Relaxed crystal structures

CuNiO2 (C2/m), relaxed in r2SCAN+U+rVV10:
{"group": "C2/m", "cell": {"a": 5.412, "b": 2.831, "c": 5.643, "beta": 118.77}, "sites": [["Cu", "2a", 0, 0, 0], ["Ni", "2c", 0, 0, 0.5], ["O", "4i", 0.4308, 0, 0.7331]]}

Cu2B2O5 (P-1), relaxed in r2SCAN+U+rVV10:
{"group": "P-1", "cell": {"a": 2.946, "b": 6.707, "c": 9.201, "alpha": 107.92, "beta": 89.73, "gamma": 90.63}, "sites": [["Cu", "2i", 0.7423, 0.2099, 0.3599], ["Cu", "2i", 0.2401, 0.3615, 0.0966], ["B", "2i", 0.6756, 0.6633, 0.3496], ["B", "2i", 0.3219, 0.8758, 0.1834], ["O", "2i", 0.2527, 0.7194, 0.0498], ["O", "2i", 0.2383, 0.0837, 0.2075], ["O", "2i", 0.732, 0.4698, 0.2434], ["O", "2i", 0.5108, 0.8318, 0.3088], ["O", "2i", 0.7574, 0.6943, 0.4996]]}

LiCuO2 (Pmmn), relaxed in r2SCAN+U+rVV10:
{"group": "Pmmn", "origin": 2, "cell": {"a": 2.683, "b": 5.084, "c": 5.458}, "sites": [["Li", "2a", 0.25, 0.25, 0.1274], ["Cu", "2a", 0.25, 0.25, 0.6296], ["O", "2b", 0.25, 0.75, 0.1414], ["O", "2b", 0.25, 0.75, 0.6]]}

LiCuO2 (P21/m), relaxed in r2SCAN+U+rVV10:
{"group": "P2_1/m", "cell": {"a": 5.39, "b": 2.674, "c": 5.389, "beta": 92.72}, "sites": [["Cu", "2e", 0.2479, 0.25, 0.8835], ["Li", "2e", 0.1924, 0.25, 0.3761], ["O", "2e", 0.2806, 0.75, 0.1151], ["O", "2e", 0.192, 0.75, 0.6556]]}

LiCuO2 (P21/m), relaxed in r2SCAN+U+rVV10:
{"group": "P2_1/m", "cell": {"a": 24.853, "b": 2.691, "c": 5.5, "beta": 90.87}, "sites": [["Cu", "2e", 0.0493, 0.25, 0.8769], ["Li", "2e", 0.0493, 0.25, 0.3769], ["O", "2e", 0.0636, 0.75, 0.0936], ["O", "2e", 0.035, 0.75, 0.6603], ["Cu", "2e", 0.1479, 0.75, 0.6307], ["Li", "2e", 0.1479, 0.75, 0.1305], ["O", "2e", 0.1621, 0.25, 0.8475], ["O", "2e", 0.1337, 0.25, 0.4139], ["Cu", "2e", 0.2465, 0.25, 0.384], ["Li", "2e", 0.2464, 0.25, 0.8835], ["O", "2e", 0.2602, 0.75, 0.6015], ["O", "2e", 0.2326, 0.75, 0.1666], ["Cu", "2e", 0.3452, 0.75, 0.1343], ["Li", "2e", 0.3442, 0.75, 0.6357], ["O", "2e", 0.3568, 0.25, 0.3553], ["O", "2e", 0.3321, 0.25, 0.9158], ["Cu", "2e", 0.4469, 0.25, 0.881], ["Li", "2e", 0.4376, 0.25, 0.3818], ["O", "2e", 0.4513, 0.75, 0.108], ["O", "2e", 0.4374, 0.75, 0.658]]}

LiCuO2 (P21/m), relaxed in r2SCAN+U:
{"group": "P2_1/m", "cell": {"a": 25.366, "b": 2.694, "c": 5.504, "beta": 90.85}, "sites": [["Cu", "2e", 0.0491, 0.25, 0.8778], ["Li", "2e", 0.0491, 0.25, 0.3777], ["O", "2e", 0.064, 0.75, 0.0931], ["O", "2e", 0.0343, 0.75, 0.6625], ["Cu", "2e", 0.1474, 0.75, 0.6332], ["Li", "2e", 0.1474, 0.75, 0.133], ["O", "2e", 0.1621, 0.25, 0.8487], ["O", "2e", 0.1326, 0.25, 0.4178], ["Cu", "2e", 0.2456, 0.25, 0.3882], ["Li", "2e", 0.2454, 0.25, 0.8876], ["O", "2e", 0.2599, 0.75, 0.6045], ["O", "2e", 0.2312, 0.75, 0.1722], ["Cu", "2e", 0.3439, 0.75, 0.1399], ["Li", "2e", 0.3431, 0.75, 0.6418], ["O", "2e", 0.3562, 0.25, 0.3594], ["O", "2e", 0.3302, 0.25, 0.9229], ["Cu", "2e", 0.4457, 0.25, 0.8897], ["Li", "2e", 0.4353, 0.25, 0.3888], ["O", "2e", 0.4517, 0.75, 0.1157], ["O", "2e", 0.4344, 0.75, 0.6684]]}
